Relaxed structures from a DFT study of these cases:
- the B-N pair (interstitial B and interstitial N) in Al (Fm-3m); 108-site supercell
- interstitial B in Al (Fm-3m); 108-site supercell
- interstitial N in Al (Fm-3m); 108-site supercell

They can include metastable forms, forms that only their symmetry keeps from distorting, and reference structures, such as a clean host or a free molecule. Many lattices were held, and may come from another functional. Learned potentials proposed many of the starting structures, and made any amorphous part.

A supercell with B in place of Al (107 Al and 1 B atoms), relaxed in r2SCAN:
108
Lattice="0 0 11.9621 11.9621 0 0 0 11.9621 0" pbc="T T T"
Al 3.994 0 0
B 7.975 0 0
Al 11.956 0 0
Al 6.035 1.94 0
Al 9.915 1.94 0
Al 1.994 1.993 0
Al 4.003 3.972 0
Al 7.975 3.981 0
Al 11.947 3.972 0
Al 1.994 5.981 0
Al 5.982 5.981 0
Al 9.968 5.981 0
Al 4.003 7.99 0
Al 7.975 7.981 0
Al 11.947 7.99 0
Al 1.994 9.969 0
Al 6.035 10.022 0
Al 9.915 10.022 0
Al 6.035 0 1.94
Al 9.915 0 1.94
Al 7.975 1.94 1.94
Al 7.975 10.022 1.94
Al 1.994 0 1.993
Al 4 1.985 1.985
Al 11.95 1.985 1.985
Al 1.994 3.984 1.991
Al 5.989 3.975 1.985
Al 9.96 3.975 1.985
Al 3.99 5.981 1.991
Al 7.975 5.981 1.993
Al 11.959 5.981 1.991
Al 1.994 7.978 1.991
Al 5.989 7.987 1.985
Al 9.96 7.987 1.985
Al 4 9.977 1.985
Al 11.95 9.977 1.985
Al 4.003 0 3.972
Al 7.975 0 3.981
Al 11.947 0 3.972
Al 1.994 1.991 3.984
Al 5.989 1.985 3.975
Al 9.96 1.985 3.975
Al -0.001 3.987 3.987
Al 3.988 3.987 3.987
Al 7.975 3.972 3.972
Al 1.994 5.981 3.992
Al 5.983 5.981 3.984
Al 9.966 5.981 3.984
Al -0.001 7.975 3.987
Al 3.988 7.975 3.987
Al 7.975 7.99 3.972
Al 1.994 9.971 3.984
Al 5.989 9.977 3.975
Al 9.96 9.977 3.975
Al 1.994 0 5.981
Al 5.982 0 5.981
Al 9.968 0 5.981
Al 3.99 1.991 5.981
Al 7.975 1.993 5.981
Al 11.959 1.991 5.981
Al 1.994 3.992 5.981
Al 5.983 3.984 5.981
Al 9.966 3.984 5.981
Al 0.004 5.981 5.981
Al 3.983 5.981 5.981
Al 7.975 5.981 5.981
Al 1.994 7.971 5.981
Al 5.983 7.978 5.981
Al 9.966 7.978 5.981
Al 3.99 9.971 5.981
Al 7.975 9.969 5.981
Al 11.959 9.971 5.981
Al 4.003 0 7.99
Al 7.975 0 7.981
Al 11.947 0 7.99
Al 1.994 1.991 7.978
Al 5.989 1.985 7.987
Al 9.96 1.985 7.987
Al -0.001 3.987 7.975
Al 3.988 3.987 7.975
Al 7.975 3.972 7.99
Al 1.994 5.981 7.971
Al 5.983 5.981 7.978
Al 9.966 5.981 7.978
Al -0.001 7.975 7.975
Al 3.988 7.975 7.975
Al 7.975 7.99 7.99
Al 1.994 9.971 7.978
Al 5.989 9.977 7.987
Al 9.96 9.977 7.987
Al 1.994 0 9.969
Al 6.035 0 10.022
Al 9.915 0 10.022
Al 7.975 1.94 10.022
Al 4 1.985 9.977
Al 11.95 1.985 9.977
Al 1.994 3.984 9.971
Al 5.989 3.975 9.977
Al 9.96 3.975 9.977
Al 3.99 5.981 9.971
Al 7.975 5.981 9.969
Al 11.959 5.981 9.971
Al 1.994 7.978 9.971
Al 5.989 7.987 9.977
Al 9.96 7.987 9.977
Al 4 9.977 9.977
Al 7.975 10.022 10.022
Al 11.95 9.977 9.977

A supercell with B in place of Al (107 Al and 1 B atoms), relaxed in r2SCAN:
108
Lattice="0 0 11.9621 11.9621 0 0 0 11.9621 0" pbc="T T T"
Al 1.994 1.991 0
Al 1.994 5.981 0.001
Al 5.984 5.981 0
Al 9.965 5.981 0
Al 1.994 9.971 0
B 7.975 0 1.793
Al 1.994 0 1.994
Al 5.88 0 1.989
Al 10.07 0 1.989
Al 0.002 2.001 1.993
Al 3.986 2.001 1.993
Al 7.975 2.095 1.989
Al 1.994 3.993 1.992
Al 5.974 3.989 1.993
Al 9.975 3.989 1.993
Al 0.005 5.981 1.992
Al 3.982 5.981 1.992
Al 7.975 5.981 1.994
Al 1.994 7.969 1.992
Al 5.974 7.973 1.993
Al 9.975 7.973 1.993
Al 7.975 9.867 1.989
Al 0.002 9.962 1.993
Al 3.986 9.962 1.993
Al 0.008 0 3.997
Al 3.979 0 3.997
Al 7.975 0 4.019
Al 1.994 1.995 3.989
Al 5.953 2.021 4.011
Al 9.996 2.021 4.011
Al 0.005 3.992 3.988
Al 3.983 3.992 3.988
Al 7.975 3.995 3.997
Al 1.994 5.981 3.993
Al 5.98 5.981 3.989
Al 9.97 5.981 3.989
Al 0.005 7.97 3.988
Al 3.983 7.97 3.988
Al 7.975 7.967 3.997
Al 5.953 9.941 4.011
Al 9.996 9.941 4.011
Al 1.994 9.967 3.989
Al 1.994 0 5.988
Al 5.979 0 5.97
Al 9.971 0 5.97
Al 0.007 1.995 5.988
Al 3.981 1.995 5.988
Al 7.975 1.996 5.97
Al 1.994 3.989 5.99
Al 5.979 3.994 5.988
Al 9.97 3.994 5.988
Al 0.002 5.981 5.99
Al 3.985 5.981 5.99
Al 7.975 5.981 5.988
Al 1.994 7.973 5.99
Al 5.979 7.968 5.988
Al 9.97 7.968 5.988
Al 0.007 9.967 5.988
Al 3.981 9.967 5.988
Al 7.975 9.966 5.97
Al 3.992 0 7.991
Al 7.975 0 7.965
Al 11.958 0 7.991
Al 1.994 1.995 7.97
Al 5.981 1.994 7.97
Al 9.969 1.994 7.97
Al 0.007 3.994 7.965
Al 3.981 3.994 7.965
Al 7.975 3.983 7.991
Al 1.994 5.981 7.978
Al 5.979 5.981 7.97
Al 9.97 5.981 7.97
Al 0.007 7.968 7.965
Al 3.981 7.968 7.965
Al 7.975 7.979 7.991
Al 1.994 9.967 7.97
Al 5.981 9.968 7.97
Al 9.969 9.968 7.97
Al 1.994 0 9.965
Al 6.005 0 9.992
Al 9.945 0 9.992
Al 0.011 2.001 9.958
Al 3.977 2.001 9.958
Al 7.975 1.97 9.992
Al 1.994 3.99 9.966
Al 5.974 3.998 9.958
Al 9.976 3.998 9.958
Al 0.003 5.981 9.966
Al 3.984 5.981 9.966
Al 7.975 5.981 9.965
Al 1.994 7.972 9.966
Al 5.974 7.964 9.958
Al 9.976 7.964 9.958
Al 0.011 9.961 9.958
Al 3.977 9.961 9.958
Al 7.975 9.992 9.992
Al 5.974 2.001 11.932
Al 9.976 2.001 11.932
Al 5.974 9.961 11.932
Al 9.976 9.961 11.932
Al 0 0 11.952
Al 3.987 0 11.952
Al -0.001 3.987 11.958
Al 3.988 3.987 11.958
Al 7.975 3.987 11.952
Al -0.001 7.976 11.958
Al 3.988 7.976 11.958
Al 7.975 7.975 11.952

A supercell with interstitial B (108 Al and 1 B atoms), relaxed in r2SCAN:
109
Lattice="0 0 11.9621 11.9621 0 0 0 11.9621 0" pbc="T T T"
Al 11.914 0.008 0.048
Al 1.987 2 0.014
Al 6.029 1.986 0.048
Al 3.979 4.035 0.048
Al 7.988 3.995 0.008
Al 11.954 3.995 0.008
Al 5.989 5.994 0.008
Al 9.966 5.984 0.009
Al 7.977 7.972 0.009
Al 11.955 7.962 0.008
Al 2.002 9.921 0.048
Al 5.989 9.961 0.008
Al 9.955 9.961 0.008
Al 3.994 11.955 0.014
Al 0.001 1.998 2
Al 3.989 1.995 1.993
Al 7.989 1.999 2.008
Al 1.989 3.986 2
Al 5.989 3.995 2.007
Al 9.966 3.997 1.996
Al 3.992 5.996 2.008
Al 7.979 5.985 1.998
Al 11.953 5.984 1.996
Al 1.989 7.96 2.008
Al 5.99 7.972 1.996
Al 9.964 7.97 1.998
Al 3.992 9.97 2
Al 7.977 9.959 1.996
Al 11.955 9.961 2.007
Al 1.992 11.961 1.993
Al 5.98 11.958 2
Al 9.954 11.957 2.008
Al 1.992 1.995 3.988
Al 5.98 1.998 3.981
Al 9.954 1.999 3.973
Al 3.992 3.986 3.981
Al 7.977 3.997 3.985
Al 11.955 3.995 3.974
Al 1.989 5.996 3.973
Al 5.99 5.984 3.985
Al 9.964 5.985 3.983
Al 3.992 7.96 3.973
Al 7.979 7.97 3.983
Al 11.953 7.972 3.985
Al 1.989 9.97 3.981
Al 5.989 9.961 3.974
Al 9.966 9.959 3.985
Al 0.001 11.958 3.981
Al 3.989 11.961 3.988
Al 7.989 11.957 3.973
Al 6.029 0.008 5.933
Al 11.914 1.986 5.933
Al 2.002 4.035 5.933
Al 3.979 9.921 5.933
Al 3.994 2 5.967
Al 7.981 1.998 5.983
Al 5.989 3.995 5.973
Al 9.955 3.995 5.974
Al 3.992 5.988 5.983
Al 7.977 5.984 5.972
Al 11.955 5.994 5.974
Al 1.989 7.968 5.983
Al 5.989 7.962 5.974
Al 9.966 7.972 5.972
Al 7.988 9.961 5.974
Al 11.954 9.961 5.973
Al 1.987 11.955 5.967
Al 9.962 11.958 5.983
Al 1.817 2.171 7.798
Al 4.164 11.785 7.798
Al 5.995 2 7.968
Al 9.969 1.995 7.974
Al 3.994 4.002 7.968
Al 7.981 3.986 7.97
Al 11.914 4.035 7.983
Al 1.992 5.98 7.974
Al 5.98 5.988 7.97
Al 9.954 5.996 7.97
Al 0.001 7.968 7.97
Al 3.989 7.976 7.974
Al 7.989 7.96 7.97
Al 6.029 9.921 7.983
Al 1.987 9.954 7.968
Al 9.962 9.97 7.97
Al 7.974 11.961 7.974
Al 11.948 11.955 7.968
B 2.991 0.997 8.972
Al 7.974 1.995 9.97
Al 11.948 2 9.975
Al 1.987 4.002 9.975
Al 6.029 4.035 9.96
Al 9.962 3.986 9.973
Al 0.001 5.988 9.973
Al 3.989 5.98 9.97
Al 7.989 5.996 9.974
Al 1.992 7.976 9.97
Al 5.98 7.968 9.973
Al 9.954 7.96 9.974
Al 11.914 9.921 9.96
Al 3.994 9.954 9.975
Al 7.981 9.97 9.973
Al 5.995 11.955 9.975
Al 9.969 11.961 9.97
Al 4.164 2.171 10.145
Al 1.817 11.785 10.145
Al 9.962 1.998 11.961
Al 1.989 5.988 11.961
Al 3.992 7.968 11.961
Al 7.981 11.958 11.961

A supercell with N in place of Al (107 Al and 1 N atoms), relaxed in r2SCAN:
108
Lattice="0 0 11.9621 11.9621 0 0 0 11.9621 0" pbc="T T T"
Al 3.996 0 0
N 7.975 0 0
Al 11.954 0 0
Al 6.029 1.945 0
Al 9.92 1.945 0
Al 1.994 1.99 0
Al 4.002 3.972 0
Al 7.975 3.979 0
Al 11.947 3.972 0
Al 1.994 5.981 0
Al 5.984 5.981 0
Al 9.965 5.981 0
Al 4.002 7.99 0
Al 7.975 7.983 0
Al 11.947 7.99 0
Al 1.994 9.972 0
Al 6.029 10.017 0
Al 9.92 10.017 0
Al 6.029 0 1.945
Al 9.92 0 1.945
Al 7.975 1.945 1.945
Al 7.975 10.017 1.945
Al 1.994 0 1.99
Al 3.992 1.987 1.987
Al 11.957 1.987 1.987
Al 1.994 3.987 1.995
Al 5.988 3.983 1.987
Al 9.962 3.983 1.987
Al -0.001 5.981 1.995
Al 3.988 5.981 1.995
Al 7.975 5.981 1.99
Al 1.994 7.975 1.995
Al 5.988 7.98 1.987
Al 9.962 7.98 1.987
Al 3.992 9.975 1.987
Al 11.957 9.975 1.987
Al 4.002 0 3.972
Al 7.975 0 3.979
Al 11.947 0 3.972
Al 1.994 1.995 3.987
Al 5.988 1.987 3.983
Al 9.962 1.987 3.983
Al 0.003 3.991 3.991
Al 3.984 3.991 3.991
Al 7.975 3.972 3.972
Al 1.994 5.981 3.995
Al 5.98 5.981 3.987
Al 9.969 5.981 3.987
Al 0.003 7.971 3.991
Al 3.984 7.971 3.991
Al 7.975 7.99 3.972
Al 1.994 9.967 3.987
Al 5.988 9.975 3.983
Al 9.962 9.975 3.983
Al 1.994 0 5.981
Al 5.984 0 5.981
Al 9.965 0 5.981
Al -0.001 1.995 5.981
Al 3.988 1.995 5.981
Al 7.975 1.99 5.981
Al 1.994 3.995 5.981
Al 5.98 3.987 5.981
Al 9.969 3.987 5.981
Al 0.008 5.981 5.981
Al 3.98 5.981 5.981
Al 7.975 5.981 5.981
Al 1.994 7.967 5.981
Al 5.98 7.975 5.981
Al 9.969 7.975 5.981
Al -0.001 9.967 5.981
Al 3.988 9.967 5.981
Al 7.975 9.972 5.981
Al 4.002 0 7.99
Al 7.975 0 7.983
Al 11.947 0 7.99
Al 1.994 1.995 7.975
Al 5.988 1.987 7.98
Al 9.962 1.987 7.98
Al 0.003 3.991 7.971
Al 3.984 3.991 7.971
Al 7.975 3.972 7.99
Al 1.994 5.981 7.967
Al 5.98 5.981 7.975
Al 9.969 5.981 7.975
Al 0.003 7.971 7.971
Al 3.984 7.971 7.971
Al 7.975 7.99 7.99
Al 1.994 9.967 7.975
Al 5.988 9.975 7.98
Al 9.962 9.975 7.98
Al 1.994 0 9.972
Al 6.029 0 10.017
Al 9.92 0 10.017
Al 7.975 1.945 10.017
Al 3.992 1.987 9.975
Al 11.957 1.987 9.975
Al 1.994 3.987 9.967
Al 5.988 3.983 9.975
Al 9.962 3.983 9.975
Al -0.001 5.981 9.967
Al 3.988 5.981 9.967
Al 7.975 5.981 9.972
Al 1.994 7.975 9.967
Al 5.988 7.98 9.975
Al 9.962 7.98 9.975
Al 3.992 9.975 9.975
Al 7.975 10.017 10.017
Al 11.957 9.975 9.975

A supercell with N in place of Al (107 Al and 1 N atoms), relaxed in r2SCAN:
108
Lattice="0 0 11.9621 11.9621 0 0 0 11.9621 0" pbc="T T T"
Al 3.993 -0.001 0
Al 11.956 -0.001 0
Al 5.991 1.947 0
Al 9.959 1.947 0
Al 1.994 1.994 0
N 7.975 2.202 0
Al 4.006 3.972 0
Al 11.943 3.972 0
Al 7.975 4.143 0
Al 1.994 5.981 0
Al 5.962 5.986 0
Al 9.987 5.986 0
Al -0.001 7.992 0
Al 3.988 7.992 0
Al 7.975 7.967 0
Al 1.994 9.965 0
Al 6.01 9.999 0
Al 9.94 9.999 0
Al 1.994 0 1.994
Al 7.975 1.947 1.984
Al 3.99 1.994 1.99
Al 11.959 1.994 1.99
Al 1.994 3.983 1.989
Al 5.949 4.011 2.025
Al 10 4.011 2.025
Al 0.011 5.988 1.996
Al 3.977 5.988 1.996
Al 7.975 5.986 2.012
Al 1.994 7.971 1.996
Al 5.979 7.973 1.996
Al 9.971 7.973 1.996
Al 0.011 9.959 2
Al 3.976 9.959 2
Al 7.975 9.999 1.965
Al 5.971 11.938 2.003
Al 9.978 11.938 2.003
Al 7.975 -0.001 3.982
Al 1.994 1.991 3.99
Al 5.985 1.994 3.984
Al 9.965 1.994 3.984
Al 0.009 3.987 3.997
Al 3.978 3.987 3.997
Al 7.975 3.972 3.968
Al 1.994 5.988 3.99
Al 5.979 5.988 3.998
Al 9.971 5.988 3.998
Al 0.006 7.967 3.993
Al 3.982 7.967 3.993
Al 7.975 7.992 3.987
Al 1.994 9.963 3.992
Al 5.975 9.959 3.998
Al 9.974 9.959 3.998
Al 0.001 11.96 3.988
Al 3.986 11.96 3.988
Al 1.994 0.001 5.981
Al 5.981 0 5.981
Al 9.969 0 5.981
Al 0.002 1.991 5.981
Al 3.985 1.991 5.981
Al 7.975 1.994 5.981
Al 1.994 3.989 5.981
Al 5.986 3.983 5.981
Al 9.964 3.983 5.981
Al 0.003 5.988 5.981
Al 3.985 5.988 5.981
Al 7.975 5.981 5.981
Al 1.994 7.972 5.981
Al 5.979 7.971 5.981
Al 9.971 7.971 5.981
Al 0.004 9.963 5.981
Al 3.983 9.963 5.981
Al 7.975 9.965 5.981
Al 7.975 -0.001 7.98
Al 1.994 1.991 7.973
Al 5.985 1.994 7.978
Al 9.965 1.994 7.978
Al 0.009 3.987 7.965
Al 3.978 3.987 7.965
Al 7.975 3.972 7.994
Al 1.994 5.988 7.972
Al 5.979 5.988 7.964
Al 9.971 5.988 7.964
Al 0.006 7.967 7.969
Al 3.982 7.967 7.969
Al 7.975 7.992 7.975
Al 1.994 9.963 7.97
Al 5.975 9.959 7.964
Al 9.974 9.959 7.964
Al 0.001 11.96 7.974
Al 3.986 11.96 7.974
Al 5.949 4.011 9.937
Al 10 4.011 9.937
Al 7.975 5.986 9.95
Al 1.994 0 9.968
Al 7.975 1.947 9.978
Al 3.99 1.994 9.972
Al 11.959 1.994 9.972
Al 1.994 3.983 9.973
Al 0.011 5.988 9.966
Al 3.977 5.988 9.966
Al 1.994 7.971 9.966
Al 5.979 7.973 9.966
Al 9.971 7.973 9.966
Al 0.011 9.959 9.963
Al 3.976 9.959 9.963
Al 7.975 9.999 9.997
Al 5.971 11.938 9.959
Al 9.978 11.938 9.959

A supercell with interstitial N (108 Al and 1 N atoms), relaxed in r2SCAN:
109
Lattice="0 0 11.9621 11.9621 0 0 0 11.9621 0" pbc="T T T"
Al 7.98 0 0.003
Al 11.957 0 0.003
Al 1.981 2.006 0.012
Al 5.993 2.006 0.012
Al 9.968 1.997 0.003
Al 3.987 3.992 0.003
Al 7.98 3.993 0.004
Al 11.957 3.993 0.004
Al 1.991 5.981 0.003
Al 5.984 5.981 0.003
Al 9.968 5.981 0.004
Al 3.987 7.97 0.003
Al 7.98 7.969 0.004
Al 11.957 7.969 0.004
Al 1.981 9.956 0.012
Al 5.993 9.956 0.012
Al 9.968 9.966 0.003
Al 3.987 0 0.055
Al 1.991 0 1.999
Al 5.984 0 1.999
Al 9.968 0 2.001
Al 3.987 1.996 1.999
Al 7.98 1.998 1.999
Al 11.957 1.998 1.999
Al 1.99 3.993 1.999
Al 5.985 3.993 1.999
Al 9.968 3.991 1.997
Al 3.987 5.981 2.001
Al 7.978 5.981 1.997
Al 11.959 5.981 1.997
Al 1.99 7.969 1.999
Al 5.985 7.969 1.999
Al 9.968 7.972 1.997
Al 3.987 9.966 1.999
Al 7.98 9.964 1.999
Al 11.957 9.964 1.999
Al 3.987 0 3.987
Al 7.982 0 3.987
Al 11.955 0 3.987
Al 1.991 1.997 3.987
Al 5.984 1.997 3.987
Al 9.968 1.998 3.987
Al 3.987 3.995 3.987
Al 7.978 3.991 3.987
Al 11.959 3.991 3.987
Al 1.989 5.981 3.987
Al 5.986 5.981 3.987
Al 9.968 5.981 3.987
Al 3.987 7.967 3.987
Al 7.978 7.972 3.987
Al 11.959 7.972 3.987
Al 1.991 9.966 3.987
Al 5.984 9.966 3.987
Al 9.968 9.964 3.987
Al 1.991 0 5.976
Al 5.984 0 5.976
Al 9.968 0 5.974
Al 3.987 1.996 5.976
Al 7.98 1.998 5.975
Al 11.957 1.998 5.975
Al 1.99 3.993 5.975
Al 5.985 3.993 5.975
Al 9.968 3.991 5.978
Al 3.987 5.981 5.974
Al 7.978 5.981 5.978
Al 11.959 5.981 5.978
Al 1.99 7.969 5.975
Al 5.985 7.969 5.975
Al 9.968 7.972 5.978
Al 3.987 9.966 5.976
Al 7.98 9.964 5.975
Al 11.957 9.964 5.975
Al 3.987 0 7.92
Al 7.98 0 7.972
Al 11.957 0 7.972
Al 1.981 2.006 7.962
Al 5.993 2.006 7.962
Al 9.968 1.997 7.972
Al 3.987 3.992 7.972
Al 7.98 3.993 7.971
Al 11.957 3.993 7.971
Al 1.991 5.981 7.972
Al 5.984 5.981 7.972
Al 9.968 5.981 7.97
Al 3.987 7.97 7.972
Al 7.98 7.969 7.971
Al 11.957 7.969 7.971
Al 1.981 9.956 7.962
Al 5.993 9.956 7.962
Al 9.968 9.966 7.972
Al 1.939 0 9.968
N 3.987 0 9.968
Al 6.036 0 9.968
Al 9.968 0 9.968
Al 3.987 2.048 9.968
Al 7.98 1.996 9.968
Al 11.957 1.996 9.968
Al 1.991 3.992 9.968
Al 5.984 3.992 9.968
Al 9.968 3.995 9.968
Al 3.987 5.981 9.968
Al 7.982 5.981 9.968
Al 11.955 5.981 9.968
Al 1.991 7.97 9.968
Al 5.984 7.97 9.968
Al 9.968 7.967 9.968
Al 3.987 9.914 9.968
Al 7.98 9.966 9.968
Al 11.957 9.966 9.968

A supercell with interstitial B and interstitial N (108 Al, 1 B and 1 N atoms), relaxed in r2SCAN:
110
Lattice="0 0 11.9621 11.9621 0 0 0 11.9621 0" pbc="T T T"
Al 7.98 0.007 0.013
Al 6.027 2.045 0.046
Al 9.956 1.998 0.012
Al 7.996 4.012 0.017
Al 11.95 3.999 0.014
Al 1.989 5.993 0.012
Al 5.997 6.003 0.015
Al 9.966 5.984 0.008
Al 3.98 7.97 0.013
Al 7.971 7.978 0
Al 11.937 7.954 0.017
Al 1.942 9.922 0.046
Al 5.989 9.96 0.008
Al 9.946 9.953 0.015
Al 3.966 0.021 0.137
Al 1.964 2.023 0.055
Al 3.994 4.043 0.056
Al 11.907 11.956 0.056
Al 5.994 0.007 1.999
Al 3.989 2.011 2.015
Al 7.992 2.006 2.011
Al 11.949 1.997 2.012
Al 1.991 4.001 2.012
Al 5.998 4.012 2.015
Al 9.971 3.993 2.003
Al 3.992 5.996 2.016
Al 7.984 5.988 2.003
Al 11.957 5.979 2.003
Al 1.981 7.957 2.011
Al 5.981 7.978 1.99
Al 9.961 7.965 2.003
Al 3.98 9.955 1.999
Al 7.971 9.968 1.99
Al 11.937 9.951 2.015
Al 1.976 11.96 2.015
Al 9.953 11.958 2.016
Al 11.948 0.001 3.987
Al 1.993 1.994 3.976
Al 5.993 1.998 3.975
Al 9.969 2.001 3.988
Al 3.986 4.002 3.987
Al 7.984 3.993 3.99
Al 11.95 3.999 3.981
Al 1.986 5.981 3.988
Al 5.989 5.984 3.985
Al 9.967 5.982 3.986
Al 3.992 7.953 3.972
Al 7.984 7.965 3.98
Al 11.957 7.966 3.99
Al 1.989 9.956 3.975
Al 5.997 9.953 3.965
Al 9.966 9.96 3.985
Al 3.993 11.957 3.967
Al 7.997 11.958 3.972
Al 3.996 2.005 5.937
Al 3.994 9.912 5.926
Al 1.982 11.954 5.937
Al 6.037 11.956 5.926
Al 9.968 0.001 5.967
Al 0 2 5.981
Al 7.993 1.997 5.968
Al 1.987 3.987 5.981
Al 5.995 3.999 5.969
Al 9.962 3.999 5.969
Al 3.986 5.981 5.967
Al 7.984 5.979 5.976
Al 11.95 5.987 5.969
Al 1.991 7.956 5.968
Al 5.998 7.954 5.956
Al 9.971 7.966 5.976
Al 7.996 9.951 5.956
Al 11.95 9.954 5.969
Al 4.075 11.874 7.721
Al 6.036 2.023 7.945
Al 1.964 9.914 7.945
Al 6.027 9.922 7.923
Al 1.99 1.997 7.971
Al 9.957 1.994 7.974
Al 0 3.987 7.968
Al 3.996 4.032 7.963
Al 7.993 4.001 7.972
Al 1.993 5.993 7.974
Al 5.993 5.993 7.97
Al 9.969 5.981 7.967
Al 3.989 7.953 7.957
Al 7.992 7.957 7.963
Al 11.949 7.956 7.972
Al 9.956 9.956 7.97
Al 7.996 11.96 7.957
Al 11.918 11.954 7.963
N 3.099 0.889 9.08
Al 6.118 0.021 9.947
Al 3.966 9.832 9.947
B 3.978 0.01 9.959
Al 7.996 2.011 9.97
Al 11.918 2.005 9.977
Al 1.982 4.032 9.977
Al 6.037 4.043 9.975
Al 9.968 4.002 9.967
Al 3.993 6.002 9.974
Al 7.997 5.996 9.973
Al 11.948 5.981 9.967
Al 1.976 7.953 9.97
Al 5.994 7.97 9.961
Al 9.953 7.953 9.973
Al 11.907 9.912 9.975
Al 7.98 9.955 9.961
Al 9.948 11.957 9.974
Al 4.075 2.248 10.057
Al 1.74 11.874 10.057

A supercell with interstitial B and interstitial N (108 Al, 1 B and 1 N atoms), relaxed in r2SCAN:
110
Lattice="0 0 11.9621 11.9621 0 0 0 11.9621 0" pbc="T T T"
Al 8.001 0.002 0.028
Al 1.95 2.031 0.038
Al 6.021 2.034 0.045
Al 9.981 2 0.013
Al 3.989 4.013 0.028
Al 7.995 4.008 0.015
Al 11.953 4.001 0.007
Al 1.99 5.985 0.002
Al 5.988 5.994 0.013
Al 9.975 5.988 0.012
Al 3.983 7.966 0.014
Al 7.988 7.965 0.007
Al 11.951 7.964 0.008
Al 1.952 9.927 0.031
Al 6.019 9.924 0.038
Al 9.972 9.965 0.002
Al 11.953 11.958 0.014
Al 3.989 0.002 0.141
Al 1.971 0 1.985
Al 6.002 -0.001 1.983
Al 3.986 2.015 1.983
Al 7.993 1.999 1.999
Al 11.942 2.003 1.993
Al 1.98 4.009 1.997
Al 5.986 4.006 1.999
Al 9.972 3.992 1.999
Al 3.982 5.993 1.992
Al 7.98 5.985 1.999
Al 11.956 5.986 1.993
Al 1.989 7.967 1.998
Al 5.991 7.955 1.993
Al 9.974 7.968 1.993
Al 3.988 9.946 1.985
Al 7.996 9.955 1.997
Al 11.955 9.963 1.998
Al 9.981 11.957 1.992
Al 5.989 2.002 3.946
Al 3.981 11.956 3.937
Al 7.997 0.003 3.982
Al 11.942 0.001 3.979
Al 1.976 1.995 3.971
Al 9.975 1.995 3.983
Al 3.99 4.01 3.982
Al 7.988 4.001 3.978
Al 11.951 3.997 3.977
Al 1.981 5.988 3.975
Al 5.983 5.987 3.983
Al 9.969 5.982 3.987
Al 3.988 7.955 3.979
Al 7.985 7.964 3.977
Al 11.958 7.97 3.983
Al 1.981 9.956 3.974
Al 5.982 9.951 3.971
Al 9.976 9.956 3.975
Al 3.917 2.059 5.92
Al 6.047 11.892 5.92
Al 8.029 2.008 5.969
Al 11.935 2 5.969
Al 1.977 4.008 5.974
Al 5.996 4.041 5.969
Al 9.98 3.995 5.979
Al 3.984 5.992 5.97
Al 7.982 5.993 5.979
Al 11.949 5.99 5.972
Al 5.987 7.948 5.969
Al 1.984 7.955 5.972
Al 9.977 7.962 5.972
Al 3.981 9.901 5.954
Al 7.996 9.952 5.974
Al 11.942 9.959 5.972
Al 1.926 11.956 5.954
Al 9.98 11.959 5.97
N 4.995 1.008 7.022
Al 1.908 2.027 7.945
Al 1.927 9.902 7.946
Al 6.014 9.882 7.945
Al 3.846 11.821 7.899
Al 9.982 1.998 7.978
Al 6.098 2.11 8.02
Al 3.981 4.042 7.973
Al 8.008 4.021 7.972
Al 11.945 4.001 7.97
Al 1.984 5.987 7.972
Al 5.985 5.995 7.978
Al 9.979 5.992 7.979
Al 3.982 7.953 7.967
Al 7.988 7.958 7.97
Al 11.941 7.954 7.975
Al 9.974 9.959 7.972
Al 8.029 11.955 7.973
Al 11.941 11.957 7.967
B 4.029 0.042 9.998
Al 9.979 0 9.975
Al 7.997 2.007 9.986
Al 11.948 2.001 9.977
Al 3.974 2.159 10.015
Al 1.967 4.008 9.979
Al 5.995 4.01 9.986
Al 9.98 4.006 9.979
Al 3.987 5.992 9.975
Al 7.993 5.993 9.979
Al 11.954 5.984 9.971
Al 1.976 7.959 9.979
Al 5.988 7.96 9.977
Al 9.971 7.966 9.971
Al 3.985 9.855 9.973
Al 7.995 9.942 9.979
Al 11.946 9.95 9.979
Al 6.147 11.949 10.015
Al 1.88 11.96 9.973
